Relaxed point defects in Ti4MoC4 (I4/m)

Each is one defect in a periodic cell, named by the atoms that it adds and removes. Nearby atoms may have rearranged, and its site needn't be the most stable one. Unless it was free, the lattice is the bulk crystal's, which may come from another functional.

Zn in place of one Ti atom (C32Mo8Ti31Zn), relaxed in r2SCAN:
72
Lattice="-6.8032 6.8032 0 -6.8032 -6.8032 0 6.8032 0 8.6843" pbc="T T T"
Mo -6.776 -6.751 0.001
C -7.507 -4.79 0.001
Zn -5.449 -4.091 0.001
Ti -8.055 -2.663 0.001
C -6.144 -1.942 0.001
Ti -10.938 -1.309 0.001
Ti -4.163 -1.259 0.001
C -8.825 -0.672 0.001
C -2.016 -0.662 0.001
Mo -6.817 0.028 0.001
C -11.543 0.615 0.001
C -4.776 0.684 0.001
Ti -9.478 1.263 0.001
Ti -2.662 1.297 0.001
C -7.477 2.045 0.001
Ti -5.518 2.668 0.001
Ti -8.094 4.156 0.001
C -6.137 4.787 0.001
Ti -4.688 -6.063 2.163
C -5.388 -4.053 2.222
Mo -3.423 -3.409 2.191
C -8.163 -2.74 2.165
C -1.374 -2.729 2.169
Ti -6.054 -2.116 2.175
C -4.071 -1.373 2.16
Ti -8.916 -0.751 2.175
Ti -2.114 -0.742 2.169
Ti -4.685 0.746 2.17
C -9.546 1.375 2.163
C -2.729 1.378 2.173
Ti -7.552 2.118 2.162
Ti -0.722 2.112 2.15
C -5.426 2.737 2.167
Mo -3.397 3.398 2.185
Ti -6.062 4.691 2.167
C -4.063 5.418 2.174
Ti -2.655 -5.518 4.341
Ti -1.286 -2.664 4.34
C -6.136 -2.025 4.343
C 0.667 -2.025 4.344
Ti -4.14 -1.287 4.34
C -8.827 -0.668 4.343
C -2.024 -0.668 4.344
Mo -6.803 -0.004 4.343
Mo 0 -0.004 4.344
C -4.774 0.661 4.341
C 2.03 0.661 4.346
Ti -2.655 1.285 4.345
C -7.465 2.018 4.341
C -0.662 2.018 4.345
Ti -5.519 2.655 4.321
Ti -1.286 4.139 4.346
Ti -4.14 5.517 4.347
Ti -5.519 -4.148 4.366
C -2.729 -5.426 6.514
Ti -0.722 -4.691 6.537
Mo -3.397 -3.405 6.502
C -1.36 -2.74 6.522
Ti -6.062 -2.112 6.52
Ti 0.749 -2.116 6.512
C -4.063 -1.385 6.513
C 2.732 -1.373 6.527
Ti -2.113 -0.751 6.512
Ti -4.688 0.74 6.524
Ti 2.119 0.746 6.517
C -2.743 1.375 6.524
Ti -0.749 2.118 6.525
C 1.377 2.737 6.519
C -5.388 2.751 6.465
Mo -3.423 3.394 6.496
C -1.374 4.074 6.517
Ti -2.114 6.061 6.518

Zn in place of one Mo atom (C32Mo7Ti32Zn), relaxed in r2SCAN:
72
Lattice="-6.8032 6.8032 0 -6.8032 -6.8032 0 6.8032 0 8.6843" pbc="T T T"
Zn -6.8 -6.801 0.002
C -7.492 -4.723 0.001
Ti -5.536 -4.159 0.001
Ti -8.093 -2.644 0.001
C -6.138 -2.02 0.001
Ti -10.961 -1.262 0.001
Ti -4.154 -1.292 0.001
C -8.822 -0.66 0.001
C -2.074 -0.691 0.001
Mo -6.8 0.002 0.001
C -11.525 0.695 0.001
C -4.778 0.664 0.001
Ti -9.445 1.295 0.001
Ti -2.639 1.266 0.001
C -7.462 2.024 0.001
Ti -5.506 2.647 0.001
Ti -8.063 4.163 0.001
C -6.107 4.727 0.001
Ti -4.668 -6.055 2.156
C -5.431 -4.077 2.156
Mo -3.398 -3.4 2.201
C -8.181 -2.727 2.166
C -1.365 -2.722 2.156
Ti -6.056 -2.112 2.176
C -4.07 -1.38 2.166
Ti -8.914 -0.742 2.176
Ti -2.128 -0.744 2.156
Ti -4.685 0.746 2.176
C -9.529 1.384 2.166
C -2.72 1.37 2.156
Ti -7.543 2.116 2.176
Ti -0.743 2.134 2.156
C -5.418 2.731 2.166
Mo -3.398 3.404 2.201
Ti -6.054 4.673 2.156
C -4.076 5.437 2.156
Ti -2.656 -5.516 4.345
Ti -5.514 -4.142 4.342
Ti -1.282 -2.658 4.342
C -6.134 -2.023 4.342
C 0.67 -2.023 4.344
Ti -4.14 -1.284 4.345
C -8.825 -0.664 4.342
C -2.022 -0.664 4.344
Mo 0.003 0.002 4.324
C -4.774 0.668 4.342
C 2.029 0.668 4.344
Ti -2.656 1.288 4.342
C -7.466 2.027 4.342
C -0.663 2.027 4.344
Ti -5.514 2.662 4.345
Ti -1.282 4.145 4.345
Ti -4.14 5.52 4.342
Mo -6.8 0.002 4.363
C -2.72 -5.433 6.531
Ti -0.743 -4.67 6.531
Mo -3.398 -3.4 6.486
C -1.378 -2.727 6.521
Ti -6.054 -2.13 6.531
Ti 0.747 -2.112 6.511
C -4.076 -1.366 6.531
C 2.733 -1.38 6.521
Ti -2.111 -0.742 6.511
Ti -4.668 0.748 6.531
Ti 2.118 0.746 6.511
C -2.726 1.384 6.521
Ti -0.74 2.116 6.511
C -5.431 2.726 6.531
C 1.385 2.731 6.521
Mo -3.398 3.404 6.486
C -1.365 4.081 6.531
Ti -2.128 6.059 6.531

Zn in place of one C atom (C31Mo8Ti32Zn), relaxed in r2SCAN:
72
Lattice="-6.8032 6.8032 0 -6.8032 -6.8032 0 6.8032 0 8.6843" pbc="T T T"
C -7.483 -4.795 0
Ti -5.478 -4.33 0
Ti -8.571 -2.837 0
Zn -6.3 -2.085 0
Ti -10.934 -1.294 0
Ti -4.008 -1.219 0
C -8.824 -0.673 0
C -2.034 -0.666 0
Mo -6.873 0.232 0
C -11.578 0.631 0
C -4.782 0.686 0
Ti -9.495 1.29 0
Ti -2.661 1.295 0
C -7.483 2.103 0
Ti -5.467 2.715 0
Ti -8.08 4.15 0
C -6.124 4.776 0
Mo -6.821 6.772 0
Mo -3.424 -3.396 2.127
Ti -4.671 -6.085 2.192
C -5.429 -4.075 2.18
C -8.159 -2.734 2.204
C -1.374 -2.727 2.167
C -4.073 -1.37 2.176
Ti -8.887 -0.733 2.166
Ti -2.102 -0.733 2.177
Ti -4.689 0.74 2.165
C -9.535 1.382 2.174
C -2.728 1.372 2.188
Ti -7.55 2.131 2.176
Ti -0.724 2.112 2.18
C -5.412 2.741 2.167
Mo -3.368 3.402 2.171
Ti -6.045 4.695 2.163
C -4.059 5.436 2.181
Ti -6.048 -2.111 2.377
Ti -2.654 -5.516 4.34
Ti -1.29 -2.665 4.31
C 0.684 -2.045 4.284
C -8.82 -0.663 4.344
C -2.017 -0.663 4.341
Mo -6.799 0.008 4.35
Mo 0.005 0.008 4.334
C -4.763 0.668 4.342
C 2.041 0.668 4.342
Ti -2.654 1.287 4.344
C -7.46 2.027 4.329
Ti -5.502 2.645 4.316
Ti -4.109 5.522 4.326
Ti -5.502 -4.158 4.368
C -6.119 -2.045 4.4
Ti -4.109 -1.281 4.358
C -0.657 2.027 4.355
Ti -1.29 4.138 4.374
Ti 0.755 -2.111 6.307
C -2.728 -5.431 6.496
Ti -0.724 -4.691 6.504
Mo -3.368 -3.401 6.514
C -1.356 -2.734 6.481
Ti -6.045 -2.109 6.521
C -4.059 -1.367 6.504
C 2.73 -1.37 6.508
Ti -2.083 -0.733 6.518
Ti -4.671 0.718 6.493
Ti 2.114 0.74 6.519
C -2.732 1.382 6.51
Ti -0.747 2.131 6.508
C -5.429 2.728 6.504
C 1.391 2.741 6.517
C -1.374 4.077 6.517
Ti -2.102 6.07 6.507
Mo -3.424 3.407 6.558
